Relaxed structures from a DFT study of the asymmetric 58° grain boundary (5 -7 2 11)/(5 -3 -2 -1) in hcp Ru

They can include metastable forms and reference structures, such as a clean host or a free molecule. Learned potentials proposed many of the starting structures, and made any amorphous part.

A form of the boundary (Ru224), relaxed in r2SCAN:
224
Lattice="8.3278 0 -0.0029 -3.5325 12.0944 0.0069 3.2163 0.2386 30.6056" pbc="T T T"
Ru 0.092 6.362 0.074
Ru -0.127 11.032 0.196
Ru 3.597 11.673 0.327
Ru 6.893 4.242 0.475
Ru 2.29 4.871 0.615
Ru 2.067 9.533 0.731
Ru -2.544 10.165 0.869
Ru 0.769 2.747 1.019
Ru 4.487 3.389 1.143
Ru 4.256 8.039 1.268
Ru -0.347 8.682 1.4
Ru 2.962 1.259 1.552
Ru 6.691 1.903 1.673
Ru 6.452 6.549 1.835
Ru 1.844 7.179 1.965
Ru 1.631 11.865 2.06
Ru 0.556 0.4 2.208
Ru 0.326 5.057 2.365
Ru 4.055 5.703 2.5
Ru 3.826 10.348 2.604
Ru -0.798 10.997 2.742
Ru 2.524 3.575 2.909
Ru 6.237 4.207 3.037
Ru 5.999 8.856 3.157
Ru 1.42 9.496 3.279
Ru 4.721 2.083 3.412
Ru 0.109 2.713 3.582
Ru -0.122 7.368 3.687
Ru 3.599 7.978 3.846
Ru 6.918 0.601 3.939
Ru 2.308 1.222 4.135
Ru 2.071 5.868 4.262
Ru 5.787 6.525 4.417
Ru -2.735 11.191 4.517
Ru 0.945 11.829 4.596
Ru 4.293 4.408 4.829
Ru -0.344 5.02 4.95
Ru -0.561 9.68 4.942
Ru 3.191 10.387 5.086
Ru 6.476 2.907 5.32
Ru 1.894 3.542 5.474
Ru 1.649 8.221 5.607
Ru 5.323 8.809 5.725
Ru 0.371 1.41 5.868
Ru 4.019 2.066 5.897
Ru -0.724 7.359 6.222
Ru 3.858 6.685 6.27
Ru 6.327 0.519 6.44
Ru -1.021 12.06 6.506
Ru 6.048 5.163 6.841
Ru 1.342 5.929 6.754
Ru 1.216 10.522 6.805
Ru 4.933 11.185 7.147
Ru -0.151 3.684 7.214
Ru 3.648 4.162 7.315
Ru 3.337 9.145 7.338
Ru -1.199 9.602 7.384
Ru 4.444 0.915 8.024
Ru 5.851 7.434 8.044
Ru 2.033 2.122 8.223
Ru 0.881 8.195 8.157
Ru 7.862 1.351 8.292
Ru 5.845 3.063 8.356
Ru 1.683 4.694 8.819
Ru 2.787 11.391 8.817
Ru 0.115 10.841 9.021
Ru 4.144 5.815 9.101
Ru -0.529 6.046 9.431
Ru 3.806 8.353 9.404
Ru -2.283 11.982 9.624
Ru 8.04 3.403 9.747
Ru 6.269 9.402 9.746
Ru 3.548 3.459 10.093
Ru 1.867 6.891 10.234
Ru 3.569 0.877 10.316
Ru 1.725 9.512 10.375
Ru 5.867 4.496 10.597
Ru 7.393 1.021 10.81
Ru 5.664 7.084 10.792
Ru 4.136 10.482 10.812
Ru 1.468 2.044 11.163
Ru -0.318 8.077 11.204
Ru 1.279 4.644 11.381
Ru -0.515 10.68 11.479
Ru 3.683 5.619 11.735
Ru 1.895 11.715 11.789
Ru 5.209 2.202 11.86
Ru 3.454 8.221 11.976
Ru 7.611 3.187 12.334
Ru 7.414 5.799 12.339
Ru 5.853 9.225 12.384
Ru 5.637 11.88 12.383
Ru 3.235 0.752 12.915
Ru 3.025 3.374 12.895
Ru 1.481 6.782 12.859
Ru 1.255 9.404 12.952
Ru 5.436 4.353 13.343
Ru 3.672 10.403 13.398
Ru 6.965 0.921 13.484
Ru 5.196 6.948 13.492
Ru 1.041 1.92 13.886
Ru -0.709 7.937 13.902
Ru 0.821 4.533 14.027
Ru -0.943 10.563 14.07
Ru 4.785 2.091 14.506
Ru 3.228 5.51 14.456
Ru 1.473 11.555 14.452
Ru 3.002 8.118 14.59
Ru 7.185 3.071 14.982
Ru 6.968 5.678 15.048
Ru 5.416 9.108 15.032
Ru 5.19 11.726 15.068
Ru 2.811 0.621 15.538
Ru 2.585 3.24 15.575
Ru 1.033 6.669 15.559
Ru 0.816 9.276 15.625
Ru 4.999 4.229 16.017
Ru 3.216 10.257 16.101
Ru 6.528 0.792 16.154
Ru 4.773 6.838 16.151
Ru 8.944 1.785 16.536
Ru 7.18 7.815 16.579
Ru 8.71 4.411 16.704
Ru 6.96 10.427 16.72
Ru 2.805 5.4 17.115
Ru 1.036 11.426 17.122
Ru 4.329 1.944 17.209
Ru 2.565 7.994 17.263
Ru 6.746 2.944 17.654
Ru 6.52 5.565 17.748
Ru 4.976 8.973 17.712
Ru 4.766 11.595 17.692
Ru 2.364 0.467 18.223
Ru 2.148 3.122 18.223
Ru 0.587 6.549 18.267
Ru 0.39 9.16 18.272
Ru 4.547 4.126 18.63
Ru 2.792 10.145 18.747
Ru 6.106 0.633 18.818
Ru 4.317 6.728 18.871
Ru 8.516 1.668 19.127
Ru 6.722 7.704 19.226
Ru 8.319 4.271 19.403
Ru 6.533 10.304 19.443
Ru 3.865 1.865 19.795
Ru 2.337 5.263 19.815
Ru 0.608 11.326 19.797
Ru 2.134 7.852 20.009
Ru 6.276 2.836 20.232
Ru 4.432 11.471 20.291
Ru 6.134 5.456 20.373
Ru 4.453 8.889 20.514
Ru 1.731 2.945 20.86
Ru -0.039 8.944 20.86
Ru 10.284 0.365 20.982
Ru 4.195 3.994 21.203
Ru 8.53 6.302 21.176
Ru 3.857 6.533 21.505
Ru 7.886 1.506 21.586
Ru 5.214 0.957 21.79
Ru 6.318 7.653 21.787
Ru 2.156 9.284 22.251
Ru 0.139 10.996 22.314
Ru 7.12 4.152 22.45
Ru 5.968 10.226 22.384
Ru 2.15 4.913 22.562
Ru 3.557 11.432 22.583
Ru 9.199 2.745 23.223
Ru 4.664 3.202 23.269
Ru 4.353 8.185 23.292
Ru 8.151 8.663 23.392
Ru 3.068 1.162 23.46
Ru 6.785 1.826 23.802
Ru 1.953 7.185 23.765
Ru 6.659 6.418 23.853
Ru 9.022 0.288 24.1
Ru 1.673 11.828 24.167
Ru 4.143 5.662 24.336
Ru 8.725 4.989 24.385
Ru 3.982 10.281 24.709
Ru 7.63 10.937 24.738
Ru 2.678 3.538 24.882
Ru 6.352 4.127 24.999
Ru 6.107 8.805 25.133
Ru 1.525 9.44 25.286
Ru 4.81 1.96 25.52
Ru 8.562 2.667 25.664
Ru 8.345 7.328 25.657
Ru 3.708 7.94 25.778
Ru 7.056 0.519 26.011
Ru 10.736 1.157 26.09
Ru 2.214 5.822 26.19
Ru 5.93 6.48 26.344
Ru 5.693 11.125 26.471
Ru 1.083 11.746 26.667
Ru 4.402 4.369 26.761
Ru 8.123 4.979 26.92
Ru 7.892 9.634 27.025
Ru 3.28 10.265 27.195
Ru 6.581 2.852 27.328
Ru 2.002 3.491 27.45
Ru 1.763 8.14 27.57
Ru 5.477 8.773 27.697
Ru 8.799 1.35 27.865
Ru 4.174 1.999 28.002
Ru 3.946 6.645 28.107
Ru 7.674 7.29 28.242
Ru 7.445 11.947 28.399
Ru 6.37 0.483 28.547
Ru 6.157 5.168 28.642
Ru 1.549 5.798 28.772
Ru 1.309 10.445 28.934
Ru 5.039 11.088 29.055
Ru 8.348 3.665 29.206
Ru 3.745 4.309 29.338
Ru 3.514 8.958 29.464
Ru 7.232 9.601 29.588
Ru 10.545 2.182 29.738
Ru 5.934 2.814 29.875
Ru 5.711 7.477 29.992
Ru 1.108 8.105 30.132
Ru 4.404 0.674 30.279
Ru 8.128 1.316 30.411
Ru 7.909 5.985 30.532

A form of the boundary (Ru228), relaxed in r2SCAN:
228
Lattice="8.3278 0 -0.0027 -3.5325 12.0944 0.004 -2.8904 -1.2773 31.1504" pbc="T T T"
Ru 0.092 6.365 0.064
Ru -0.135 11.033 0.205
Ru 3.585 11.662 0.348
Ru 6.898 4.237 0.459
Ru 2.292 4.87 0.604
Ru 2.062 9.543 0.752
Ru -2.54 10.173 0.884
Ru 0.768 2.742 0.997
Ru 4.489 3.377 1.134
Ru 4.259 8.042 1.292
Ru -0.347 8.69 1.416
Ru 2.954 1.247 1.54
Ru 6.687 1.89 1.665
Ru -1.867 6.563 1.819
Ru 1.859 7.203 1.94
Ru 1.62 11.85 2.102
Ru 0.545 0.392 2.227
Ru 0.329 5.068 2.327
Ru 4.049 5.699 2.479
Ru 3.821 10.363 2.633
Ru -0.78 11.004 2.77
Ru 2.532 3.56 2.867
Ru 6.235 4.201 3.008
Ru -2.31 8.875 3.18
Ru 1.404 9.507 3.319
Ru 4.707 2.06 3.416
Ru 0.123 2.699 3.55
Ru -0.11 7.385 3.687
Ru 3.601 8.017 3.853
Ru 6.903 0.573 3.975
Ru 2.3 1.19 4.106
Ru 2.083 5.907 4.214
Ru 5.81 6.525 4.399
Ru -2.771 11.166 4.523
Ru 0.961 11.819 4.679
Ru 4.301 4.404 4.781
Ru -0.341 5.043 4.859
Ru -0.558 9.697 5.076
Ru 6.475 2.881 5.212
Ru 3.156 10.331 5.22
Ru 1.897 3.596 5.354
Ru 1.643 8.219 5.609
Ru -2.955 8.841 5.749
Ru 0.351 1.428 5.872
Ru 4.033 2.028 5.955
Ru 3.87 6.7 6.123
Ru -0.817 7.368 6.188
Ru 2.554 -0.099 6.494
Ru 6.299 0.532 6.557
Ru 1.503 5.829 6.717
Ru 6.012 5.259 6.754
Ru -3.444 11.212 7.037
Ru -0.07 3.729 7.086
Ru 1.185 10.482 7.14
Ru 3.641 4.391 7.41
Ru 3.348 9.043 7.511
Ru 2.066 2.339 7.594
Ru -1.2 9.473 7.58
Ru 5.834 2.816 7.658
Ru 4.405 0.724 8.204
Ru -0.39 6.172 8.295
Ru -2.743 7.41 8.446
Ru -0.386 1.42 8.453
Ru 3.074 6.666 8.555
Ru 1.014 8.327 8.599
Ru 1.525 4.59 9.08
Ru -3.124 9.973 9.136
Ru 2.916 11.351 9.051
Ru -1.174 4.023 9.302
Ru -0.668 11.116 9.365
Ru 2.478 1.545 9.7
Ru 4.748 5.171 9.887
Ru 4.983 2.581 10.009
Ru 3.192 8.726 10.024
Ru -1.231 8.732 10.338
Ru 0.551 0.087 10.521
Ru -1.259 6.158 10.589
Ru 0.44 2.716 10.653
Ru 1.081 9.804 10.824
Ru 4.4 0.271 11.046
Ru 2.854 3.679 11.085
Ru 2.578 6.323 11.078
Ru 6.736 1.247 11.446
Ru 4.978 7.336 11.422
Ru -3.547 9.928 11.681
Ru -1.804 3.859 11.754
Ru -1.129 10.899 11.999
Ru 0.611 4.916 12.062
Ru 0.393 7.501 12.121
Ru 2.167 1.401 12.246
Ru 4.355 5.077 12.65
Ru 2.793 8.474 12.616
Ru 4.564 2.419 12.656
Ru 2.603 11.078 12.664
Ru 0.2 -0.029 13.139
Ru -0.035 2.59 13.222
Ru -1.582 6.041 13.181
Ru -1.8 8.663 13.161
Ru 0.606 9.639 13.613
Ru 2.383 3.585 13.665
Ru 3.91 0.139 13.758
Ru 2.149 6.209 13.757
Ru 6.332 1.137 14.172
Ru 4.55 7.202 14.155
Ru -2.233 3.755 14.341
Ru -3.994 9.816 14.317
Ru 0.188 4.748 14.722
Ru -1.589 10.796 14.728
Ru -0.034 7.374 14.777
Ru 1.711 1.31 14.869
Ru 4.125 2.303 15.303
Ru 3.903 4.918 15.336
Ru 2.364 8.349 15.255
Ru 2.148 10.962 15.301
Ru -0.253 -0.137 15.849
Ru -2.008 5.907 15.814
Ru -2.23 8.521 15.847
Ru -0.469 2.475 15.894
Ru 0.184 9.515 16.281
Ru 3.484 0.029 16.421
Ru 1.928 3.451 16.372
Ru 1.707 6.076 16.428
Ru 5.889 1.008 16.832
Ru 4.128 7.069 16.808
Ru -2.655 3.623 16.994
Ru -4.438 9.688 16.977
Ru -0.254 4.615 17.393
Ru -2.016 10.686 17.392
Ru 1.289 1.186 17.537
Ru -0.488 7.24 17.485
Ru 1.93 8.234 17.928
Ru 3.694 2.161 17.989
Ru 3.477 4.783 17.969
Ru 1.695 10.853 18.01
Ru -0.708 -0.254 18.486
Ru -0.898 2.35 18.534
Ru -2.46 5.747 18.5
Ru -2.669 8.405 18.494
Ru -0.273 9.424 18.904
Ru 1.501 3.323 19.029
Ru 1.283 5.908 19.088
Ru 3.024 -0.074 19.15
Ru 3.699 6.966 19.395
Ru 5.442 0.896 19.468
Ru -3.083 3.488 19.728
Ru -4.841 9.577 19.703
Ru -0.683 4.501 20.072
Ru -0.959 7.146 20.065
Ru -2.505 10.554 20.104
Ru 0.813 1.021 20.326
Ru 1.455 8.108 20.496
Ru 3.154 4.667 20.56
Ru 1.344 10.738 20.628
Ru 3.126 2.093 20.812
Ru -1.297 2.098 21.126
Ru -3.089 8.243 21.141
Ru -2.853 5.653 21.263
Ru -0.583 9.279 21.449
Ru 2.563 -0.291 21.785
Ru 3.069 6.802 21.848
Ru 5.019 0.852 22.013
Ru -1.021 -0.527 22.099
Ru 0.369 6.235 22.07
Ru 0.881 2.498 22.551
Ru -1.179 4.159 22.595
Ru 4.638 3.415 22.704
Ru 2.281 9.404 22.696
Ru 2.284 4.652 22.854
Ru -2.51 10.1 22.946
Ru -3.939 8.008 23.492
Ru 3.095 1.351 23.57
Ru -1.453 1.782 23.639
Ru -0.171 8.486 23.555
Ru -1.747 6.433 23.74
Ru 0.71 0.343 24.01
Ru 5.339 -0.387 24.113
Ru 1.965 7.095 24.064
Ru 0.391 4.996 24.433
Ru -4.117 5.565 24.395
Ru -4.405 10.293 24.593
Ru -0.659 10.924 24.655
Ru 2.711 3.456 24.962
Ru -1.975 4.124 25.026
Ru -2.138 8.797 25.195
Ru 1.544 9.396 25.278
Ru 4.85 1.983 25.4
Ru 0.252 2.605 25.54
Ru -0.002 7.229 25.796
Ru -1.261 0.494 25.93
Ru -4.58 7.944 25.938
Ru 2.452 1.127 26.074
Ru 2.236 5.781 26.291
Ru -2.407 6.42 26.369
Ru 0.933 -0.995 26.471
Ru 4.665 -0.342 26.627
Ru -3.916 4.299 26.751
Ru -0.189 4.917 26.936
Ru -0.405 9.634 27.043
Ru -5.008 10.251 27.175
Ru -1.706 2.807 27.297
Ru 2.005 3.439 27.462
Ru 1.771 8.125 27.6
Ru -2.812 8.764 27.734
Ru 0.491 1.318 27.831
Ru 4.205 1.949 27.969
Ru -4.34 6.623 28.141
Ru -0.637 7.264 28.283
Ru 2.675 -0.18 28.38
Ru -1.926 0.461 28.517
Ru -2.154 5.125 28.671
Ru 1.566 5.756 28.823
Ru 1.35 10.432 28.922
Ru 0.275 -1.026 29.048
Ru 0.036 3.622 29.209
Ru 3.762 4.262 29.33
Ru -4.793 8.934 29.485
Ru -1.059 9.578 29.61
Ru 2.242 2.135 29.733
Ru -2.364 2.783 29.857
Ru -2.594 7.448 30.016
Ru 1.127 8.082 30.152
Ru 4.435 0.651 30.266
Ru -0.167 1.282 30.398
Ru -0.397 5.954 30.545
Ru -5.003 6.587 30.691
Ru -1.691 -0.838 30.802
Ru 2.029 -0.208 30.945
Ru 1.803 4.459 31.085

A form of the boundary (Ru228), relaxed in r2SCAN:
228
Lattice="8.3278 0 -0.0003 -3.5325 12.0944 0.0037 -2.8919 -1.1734 31.1673" pbc="T T T"
Ru 0.092 6.364 0.064
Ru -0.135 11.031 0.209
Ru 3.59 11.667 0.344
Ru 6.898 4.238 0.456
Ru 2.29 4.872 0.605
Ru 2.065 9.545 0.751
Ru -2.54 10.171 0.882
Ru 0.768 2.745 0.994
Ru 4.489 3.379 1.131
Ru 4.26 8.04 1.292
Ru -0.347 8.688 1.419
Ru 2.956 1.246 1.539
Ru 6.686 1.89 1.665
Ru -1.868 6.563 1.821
Ru 1.857 7.201 1.943
Ru 1.624 11.849 2.097
Ru 0.55 0.389 2.225
Ru 0.328 5.069 2.332
Ru 4.05 5.693 2.49
Ru 3.821 10.358 2.633
Ru -0.778 11.001 2.769
Ru 2.533 3.559 2.866
Ru 6.231 4.206 3.004
Ru -2.316 8.871 3.179
Ru 1.409 9.502 3.323
Ru 4.703 2.066 3.41
Ru 0.128 2.702 3.541
Ru -0.111 7.387 3.696
Ru 3.596 8.011 3.86
Ru 6.911 0.574 3.965
Ru 2.301 1.201 4.1
Ru 2.079 5.901 4.213
Ru 5.811 6.528 4.402
Ru -2.76 11.165 4.518
Ru 0.956 11.834 4.657
Ru 4.307 4.414 4.818
Ru -0.358 5.035 4.868
Ru -0.552 9.689 5.076
Ru 6.474 2.876 5.202
Ru 3.168 10.325 5.209
Ru 1.893 3.588 5.349
Ru 1.638 8.206 5.621
Ru -2.948 8.831 5.742
Ru 0.349 1.441 5.875
Ru 4.042 2.039 5.958
Ru 3.853 6.695 6.15
Ru -0.811 7.331 6.206
Ru 2.572 -0.078 6.489
Ru 6.297 0.545 6.548
Ru 6.012 5.227 6.75
Ru 1.456 5.809 6.716
Ru 1.214 10.564 7.009
Ru -3.413 11.231 7.042
Ru -0.089 3.7 7.067
Ru 3.604 4.424 7.483
Ru 3.422 9.083 7.51
Ru 2.06 2.365 7.603
Ru -1.205 9.485 7.585
Ru 5.837 2.825 7.654
Ru 4.41 0.747 8.216
Ru -2.757 7.419 8.24
Ru -0.387 1.42 8.447
Ru -0.111 6.751 8.523
Ru 2.994 6.749 8.56
Ru 1.138 8.716 8.702
Ru 2.917 11.371 8.978
Ru 1.4 4.695 9.125
Ru -1.209 4.181 9.223
Ru -3.098 10.025 9.174
Ru -0.641 11.122 9.387
Ru 2.482 1.568 9.697
Ru 4.731 5.254 9.865
Ru 4.979 2.653 9.991
Ru 3.256 8.784 10.073
Ru -1.258 8.774 10.393
Ru 0.551 0.127 10.528
Ru 0.417 2.78 10.61
Ru -1.307 6.2 10.593
Ru 1.097 9.865 10.931
Ru 4.397 0.339 11.063
Ru 2.839 3.742 11.05
Ru 2.57 6.378 11.096
Ru 6.739 1.286 11.427
Ru 4.969 7.374 11.496
Ru -1.798 3.894 11.72
Ru -3.515 9.977 11.727
Ru 0.61 4.968 12.047
Ru -1.113 10.96 12.029
Ru 2.163 1.458 12.235
Ru 0.401 7.547 12.155
Ru 2.791 8.528 12.642
Ru 4.564 2.479 12.65
Ru 4.348 5.116 12.652
Ru 2.619 11.136 12.692
Ru 0.206 0.032 13.151
Ru -0.036 2.648 13.203
Ru -1.574 6.087 13.172
Ru -1.784 8.711 13.187
Ru 0.612 9.692 13.646
Ru 2.379 3.638 13.654
Ru 3.918 0.199 13.765
Ru 2.149 6.26 13.765
Ru 6.333 1.197 14.174
Ru 4.561 7.247 14.166
Ru -2.229 3.813 14.327
Ru -3.989 9.867 14.34
Ru 0.189 4.801 14.724
Ru -1.582 10.848 14.741
Ru -0.032 7.421 14.802
Ru 1.715 1.366 14.862
Ru 4.128 2.362 15.295
Ru 3.907 4.973 15.339
Ru 2.369 8.397 15.282
Ru 2.152 11.013 15.316
Ru -2.004 5.957 15.829
Ru -0.25 -0.083 15.851
Ru -0.467 2.533 15.885
Ru -2.226 8.568 15.872
Ru 0.187 9.564 16.305
Ru 3.484 0.082 16.427
Ru 1.934 3.509 16.366
Ru 1.713 6.129 16.443
Ru 5.891 1.063 16.828
Ru 4.131 7.117 16.84
Ru -2.659 3.683 17.001
Ru -4.431 9.733 16.993
Ru -0.247 4.671 17.402
Ru -2.016 10.732 17.402
Ru 1.29 1.238 17.521
Ru -0.477 7.292 17.514
Ru 3.686 2.219 17.981
Ru 3.476 4.843 17.996
Ru 1.938 8.283 17.965
Ru 1.696 10.898 18.017
Ru -0.716 -0.205 18.475
Ru -0.889 2.402 18.525
Ru -2.445 5.814 18.515
Ru -2.662 8.451 18.517
Ru -0.261 9.472 18.933
Ru 1.501 3.384 19.012
Ru 3.015 -0.029 19.139
Ru 1.292 5.962 19.121
Ru 5.418 0.953 19.441
Ru 3.7 7.036 19.448
Ru -3.067 3.556 19.672
Ru -4.836 9.644 19.74
Ru -0.667 4.552 20.072
Ru -0.936 7.188 20.117
Ru -2.495 10.591 20.104
Ru 0.806 1.065 20.236
Ru 3.209 4.73 20.574
Ru 1.485 8.15 20.557
Ru 1.352 10.803 20.639
Ru 3.16 2.156 20.775
Ru -1.353 2.146 21.094
Ru -3.076 8.277 21.176
Ru -2.828 5.676 21.303
Ru -0.58 9.363 21.471
Ru 2.543 -0.191 21.781
Ru 3.111 6.75 21.944
Ru 5 0.905 21.993
Ru 0.502 6.236 22.043
Ru -1.014 -0.44 22.189
Ru 0.764 2.215 22.466
Ru -1.092 4.181 22.608
Ru 2.014 4.179 22.644
Ru 2.289 9.511 22.721
Ru 4.659 3.511 22.928
Ru -2.508 10.183 22.952
Ru -3.935 8.105 23.513
Ru 3.107 1.446 23.583
Ru -0.158 8.566 23.564
Ru -1.519 1.847 23.658
Ru -1.702 6.507 23.684
Ru 5.315 -0.301 24.126
Ru 1.992 7.23 24.101
Ru 0.688 0.366 24.158
Ru -4.109 5.703 24.418
Ru 0.446 5.121 24.452
Ru -4.395 10.385 24.62
Ru -0.67 11.008 24.678
Ru 2.713 3.599 24.962
Ru -1.951 4.235 25.018
Ru -2.14 8.892 25.21
Ru 1.553 9.489 25.293
Ru 4.851 2.099 25.426
Ru 0.264 2.724 25.546
Ru 0.009 7.342 25.818
Ru -1.266 0.605 25.959
Ru -4.572 8.054 25.966
Ru 2.455 1.241 26.091
Ru 2.26 5.895 26.299
Ru -2.405 6.517 26.349
Ru 0.946 -0.904 26.511
Ru 4.662 -0.235 26.649
Ru -3.909 4.402 26.765
Ru -0.176 5.029 26.954
Ru -0.399 9.729 27.067
Ru -5.009 10.356 27.202
Ru -1.694 2.919 27.308
Ru 2.013 3.543 27.472
Ru 1.774 8.228 27.626
Ru 0.493 1.428 27.845
Ru -2.801 8.864 27.758
Ru 4.219 2.059 27.989
Ru -4.329 6.724 28.164
Ru -0.631 7.371 28.302
Ru 2.68 -0.071 28.399
Ru -1.919 0.572 28.535
Ru -2.148 5.237 28.677
Ru 1.574 5.861 28.836
Ru 1.352 10.541 28.943
Ru 0.278 -0.918 29.071
Ru 0.045 3.729 29.225
Ru 3.77 4.367 29.346
Ru -4.784 9.04 29.502
Ru -1.054 9.685 29.628
Ru 2.249 2.243 29.749
Ru -2.358 2.89 29.875
Ru -2.587 7.552 30.036
Ru 1.134 8.186 30.173
Ru 4.442 0.759 30.286
Ru -0.163 1.385 30.416
Ru -0.388 6.058 30.562
Ru -4.996 6.692 30.712
Ru -1.688 -0.737 30.823
Ru 2.038 -0.101 30.959
Ru 1.81 4.566 31.104
